Relaxed structures from a DFT study of Mg on Al's site at the 1/2⟨110⟩ edge dislocation in Al (Fm-3m)

They can include metastable forms and reference structures, such as a clean host or a free molecule. Learned potentials proposed many of the starting structures, and made any amorphous part.

The defect in the perfect supercell (Al287Mg), relaxed in PBEsol with the first 48 atoms held:
288
Lattice="22.7141 0 0 11.357 20.8642 0 0 0 9.8355" pbc="T T T"
Al 5.679 6.955 0
Al 8.518 6.955 0
Al 11.357 6.955 0
Al 14.196 6.955 0
Al 9.937 2.318 0.82
Al 18.455 9.273 0.82
Al 21.294 9.273 0.82
Al 24.134 9.273 0.82
Al 21.294 16.228 0.82
Al 8.518 4.637 1.639
Al 11.357 4.637 1.639
Al 19.875 11.591 1.639
Al 22.714 11.591 1.639
Al 9.937 0 2.459
Al 7.098 6.955 2.459
Al 9.937 6.955 2.459
Al 12.777 6.955 2.459
Al 21.294 13.91 2.459
Al 17.036 9.273 3.279
Al 19.875 9.273 3.279
Al 22.714 9.273 3.279
Al 25.553 9.273 3.279
Al 9.937 4.637 4.098
Al 21.294 11.591 4.098
Al 5.679 6.955 4.918
Al 8.518 6.955 4.918
Al 11.357 6.955 4.918
Al 14.196 6.955 4.918
Al 9.937 2.318 5.737
Al 18.455 9.273 5.737
Al 21.294 9.273 5.737
Al 24.134 9.273 5.737
Al 21.294 16.228 5.737
Al 8.518 4.637 6.557
Al 11.357 4.637 6.557
Al 19.875 11.591 6.557
Al 22.714 11.591 6.557
Al 9.937 0 7.377
Al 7.098 6.955 7.377
Al 9.937 6.955 7.377
Al 12.777 6.955 7.377
Al 21.294 13.91 7.377
Al 17.036 9.273 8.196
Al 19.875 9.273 8.196
Al 22.714 9.273 8.196
Al 25.553 9.273 8.196
Al 9.937 4.637 9.016
Al 21.294 11.591 9.016
Al 0.017 0.028 0.011
Al 2.85 0.006 0.001
Al 11.356 0.002 0.001
Al 14.192 0.003 0.002
Al 17.025 0.007 0.002
Al 19.86 0.03 0.01
Al 17.035 6.957 0.001
Al 19.876 6.957 0
Al 22.716 6.957 0
Al 25.554 6.957 -0.001
Al 8.513 13.897 0.003
Al 11.359 13.897 0.002
Al 14.199 13.905 0
Al 19.875 13.909 -0.001
Al 22.712 13.909 0
Al 25.549 13.909 0.001
Al 28.388 13.906 0.002
Al 1.426 2.328 0.822
Al 4.263 2.322 0.82
Al 7.099 2.319 0.82
Al 12.775 2.319 0.821
Al 15.614 2.322 0.821
Al 18.451 2.329 0.823
Al 21.296 2.331 0.824
Al 7.097 9.27 0.821
Al 9.936 9.271 0.82
Al 12.776 9.271 0.821
Al 15.616 9.273 0.82
Al 26.973 9.273 0.819
Al 9.937 16.198 0.838
Al 12.778 16.226 0.82
Al 15.619 16.225 0.819
Al 18.458 16.227 0.819
Al 24.13 16.228 0.821
Al 26.967 16.226 0.821
Al 29.808 16.224 0.822
Al 2.842 4.641 1.64
Al 5.681 4.638 1.639
Al 14.194 4.639 1.639
Al 17.034 4.641 1.641
Al 19.875 4.642 1.64
Al 22.716 4.642 1.639
Al 8.516 11.586 1.641
Al 11.356 11.586 1.64
Al 14.196 11.59 1.639
Al 17.037 11.59 1.639
Al 25.552 11.59 1.639
Al 28.391 11.588 1.639
Al 14.208 18.544 1.641
Al 17.04 18.545 1.638
Al 19.876 18.546 1.639
Al 22.713 18.546 1.64
Al 25.548 18.547 1.641
Al 28.38 18.546 1.643
Al 11.376 18.547 1.665
Al 31.215 18.546 1.667
Al 1.427 0.007 2.464
Al 4.264 0.002 2.459
Al 7.1 0 2.458
Al 12.774 0.001 2.461
Al 15.611 0.002 2.462
Al 18.448 0.007 2.465
Al 21.296 0.005 2.46
Al 4.26 6.957 2.459
Al 15.616 6.955 2.459
Al 18.456 6.957 2.459
Al 21.295 6.958 2.459
Al 24.135 6.958 2.459
Al 9.937 13.897 2.462
Al 12.777 13.905 2.457
Al 15.618 13.906 2.457
Al 18.457 13.909 2.459
Al 24.131 13.91 2.46
Al 26.969 13.908 2.46
Al 29.808 13.905 2.46
Al 2.842 2.322 3.278
Al 5.681 2.32 3.278
Al 8.519 2.318 3.279
Al 11.356 2.319 3.278
Al 14.194 2.32 3.279
Al 17.034 2.323 3.28
Al 19.876 2.325 3.28
Al 22.715 2.325 3.281
Al 5.678 9.272 3.277
Al 8.516 9.27 3.279
Al 11.356 9.27 3.279
Al 14.196 9.272 3.278
Al 11.36 16.219 3.281
Al 14.201 16.225 3.275
Al 17.038 16.227 3.278
Al 19.875 16.228 3.279
Al 22.712 16.227 3.279
Al 25.55 16.227 3.279
Al 28.387 16.225 3.28
Al 31.227 16.219 3.284
Al 4.261 4.639 4.099
Al 7.099 4.636 4.098
Al 12.775 4.638 4.098
Al 15.615 4.639 4.099
Al 18.456 4.64 4.099
Al 21.296 4.643 4.097
Al 24.135 4.641 4.098
Al 7.097 11.587 4.098
Al 9.935 11.584 4.1
Al 12.776 11.588 4.098
Al 15.617 11.589 4.097
Al 18.456 11.591 4.098
Al 24.132 11.592 4.098
Al 26.971 11.589 4.098
Al 12.787 18.547 4.096
Al 15.621 18.544 4.096
Al 18.458 18.546 4.098
Al 21.294 18.546 4.098
Al 24.131 18.546 4.099
Al 26.968 18.548 4.101
Al 29.801 18.546 4.101
Al 32.651 18.546 4.098
Al 0.004 0.009 4.912
Al 2.844 0.003 4.917
Al 5.681 0.001 4.917
Al 8.519 0.001 4.917
Al 11.356 0 4.918
Al 14.194 0.001 4.918
Al 17.03 0.003 4.921
Al 19.871 0.009 4.915
Al 17.036 6.956 4.919
Al 19.875 6.958 4.918
Al 22.715 6.958 4.917
Al 25.554 6.956 4.919
Al 8.516 13.903 4.916
Al 11.356 13.902 4.916
Al 14.198 13.905 4.917
Al 17.038 13.908 4.918
Al 19.875 13.909 4.918
Al 22.712 13.91 4.917
Al 25.551 13.908 4.918
Al 28.389 13.906 4.918
Al 1.423 2.323 5.736
Al 4.262 2.32 5.736
Al 7.1 2.318 5.737
Al 12.775 2.319 5.737
Al 15.613 2.322 5.739
Al 18.454 2.323 5.74
Al 21.295 2.33 5.734
Al 7.097 9.27 5.737
Al 9.937 9.27 5.738
Al 12.775 9.271 5.737
Al 15.616 9.273 5.737
Al 26.972 9.271 5.737
Al 9.936 16.223 5.737
Al 12.783 16.221 5.731
Al 15.62 16.226 5.735
Al 18.457 16.227 5.735
Al 24.131 16.228 5.738
Al 26.967 16.226 5.737
Al 29.804 16.221 5.733
Al 11.373 18.546 6.529
Al 31.213 18.545 6.531
Al 2.841 4.639 6.557
Al 5.68 4.638 6.558
Al 14.195 4.638 6.557
Al 17.035 4.638 6.558
Al 19.876 4.642 6.556
Al 22.716 4.642 6.556
Al 8.515 11.586 6.557
Al 11.357 11.586 6.557
Al 14.198 11.587 6.556
Al 17.038 11.589 6.557
Al 25.551 11.59 6.557
Al 28.39 11.587 6.557
Al 14.208 18.547 6.554
Al 17.04 18.545 6.555
Al 19.876 18.546 6.556
Al 22.712 18.547 6.558
Al 25.548 18.547 6.558
Al 28.38 18.548 6.555
Al 1.423 0.004 7.375
Al 4.264 0.003 7.375
Al 7.101 0 7.375
Al 12.773 0.001 7.378
Al 15.613 0.003 7.378
Al 18.453 0.002 7.377
Al 21.295 0.03 7.358
Al 4.259 6.955 7.377
Al 15.616 6.955 7.377
Al 18.456 6.957 7.375
Al 21.296 6.957 7.376
Al 24.134 6.958 7.376
Al 9.935 13.897 7.372
Al 12.78 13.899 7.373
Al 15.617 13.906 7.376
Al 18.456 13.909 7.376
Al 24.132 13.909 7.377
Al 26.969 13.906 7.376
Al 29.806 13.9 7.374
Al 2.844 2.322 8.194
Al 5.682 2.319 8.196
Al 8.519 2.319 8.196
Al 11.356 2.319 8.197
Al 14.194 2.321 8.198
Al 17.033 2.323 8.196
Al 19.872 2.331 8.194
Al 22.718 2.331 8.194
Al 5.677 9.271 8.197
Al 8.516 9.271 8.196
Al 11.355 9.271 8.197
Al 14.197 9.271 8.196
Al 11.372 16.198 8.187
Al 14.206 16.221 8.194
Al 17.04 16.225 8.194
Al 19.875 16.227 8.195
Al 22.713 16.228 8.198
Al 25.547 16.227 8.198
Al 28.382 16.222 8.195
Al 31.215 16.2 8.185
Al 4.262 4.638 9.016
Al 7.099 4.637 9.017
Al 12.775 4.638 9.016
Al 15.614 4.639 9.017
Al 18.455 4.641 9.017
Al 21.296 4.642 9.015
Al 24.136 4.641 9.014
Al 7.096 11.587 9.018
Al 9.935 11.586 9.017
Al 12.777 11.587 9.015
Al 15.618 11.589 9.015
Al 18.456 11.59 9.015
Al 24.132 11.591 9.015
Al 26.969 11.59 9.016
Al 12.81 18.546 9.017
Al 15.627 18.546 9.015
Al 18.459 18.545 9.014
Al 21.294 18.546 9.016
Al 24.129 18.547 9.018
Al 26.961 18.546 9.017
Al 29.778 18.546 9.014
Mg 32.651 18.546 9.016
Al 5.684 0 9.834
Al 8.518 0 9.834
Al 17.037 13.907 9.834
